Relaxed point defects in Ru6Ti6Al2Bi2K (P-4m2)

Each is one defect in a periodic cell, named by the atoms that it adds and removes. Nearby atoms may have rearranged, and its site needn't be the most stable one. Unless it was free, the lattice is the bulk crystal's, which may come from another functional.

One interstitial He atom (Al8Bi8HeK4Ru24Ti24), relaxed in r2SCAN with the lattice free:
69
Lattice="8.6551 0 0 8.6551 8.6382 0 -21.6378 -21.5954 16.9029" pbc="T T T"
Ru 0.001 0 0.018
Ru 4.327 0 0.018
Ti 2.164 0 1.511
Ti 6.491 0 1.504
Ti 4.327 2.16 1.55
Ti 8.656 2.16 1.55
Ti 6.491 4.319 1.483
Ti 10.819 4.319 1.489
Ti 8.656 6.478 1.55
Ti 12.982 6.478 1.55
Ru 8.656 4.319 3.027
Ru 12.981 4.319 3.027
Ru -2.164 -2.162 3.068
Ru 2.164 -2.16 3.078
Ru 0.001 0 3.075
Ru 4.327 0 3.075
Ru 2.164 2.16 3.078
Ru 6.491 2.162 3.068
Al -0.003 -2.192 4.522
Al 4.331 -2.192 4.522
Ti 6.491 0 4.548
Al 4.331 2.192 4.522
Al 8.652 2.192 4.522
Ti -2.164 -4.319 4.569
Ti 2.164 -4.319 4.576
Ti 2.164 0 4.565
Bi 4.337 0 6.401
Bi 8.645 0 6.401
Bi -4.3 -4.319 6.499
Bi -0.027 -4.319 6.499
K -2.164 -10.744 8.441
K -2.164 -6.532 8.441
K 2.164 -6.331 8.407
K 2.164 -2.307 8.407
He -6.491 -8.638 8.559
Bi -12.949 -12.957 10.258
Bi -8.689 -12.957 10.258
Bi -4.304 -8.638 10.544
Bi -0.024 -8.638 10.544
Ti -12.982 -14.997 12.3
Ti -8.655 -14.997 12.3
Al -10.819 -12.957 12.332
Al -6.491 -12.957 12.318
Ti -8.655 -10.917 12.3
Ti -4.327 -10.917 12.3
Al -6.491 -8.638 12.366
Al -2.164 -8.638 12.388
Ru -17.309 -17.276 13.788
Ru -12.983 -17.276 13.788
Ru -10.819 -15.096 13.812
Ru -6.491 -15.1 13.804
Ru -10.819 -10.818 13.812
Ru -6.491 -10.815 13.804
Ru -8.654 -12.957 13.884
Ru -4.329 -12.957 13.884
Ti -15.146 -17.276 15.298
Ti -10.819 -17.276 15.306
Ti -10.819 -12.957 15.349
Ti -6.491 -12.957 15.343
Ti -17.31 -19.432 15.375
Ti -12.983 -19.432 15.375
Ti -12.983 -15.12 15.375
Ti -8.655 -15.12 15.375
Ru -15.146 -19.432 16.889
Ru -10.819 -19.432 16.894
Ru -17.31 -17.276 16.869
Ru -12.983 -17.276 16.869
Ru -15.146 -15.12 16.889
Ru -10.819 -15.121 16.894
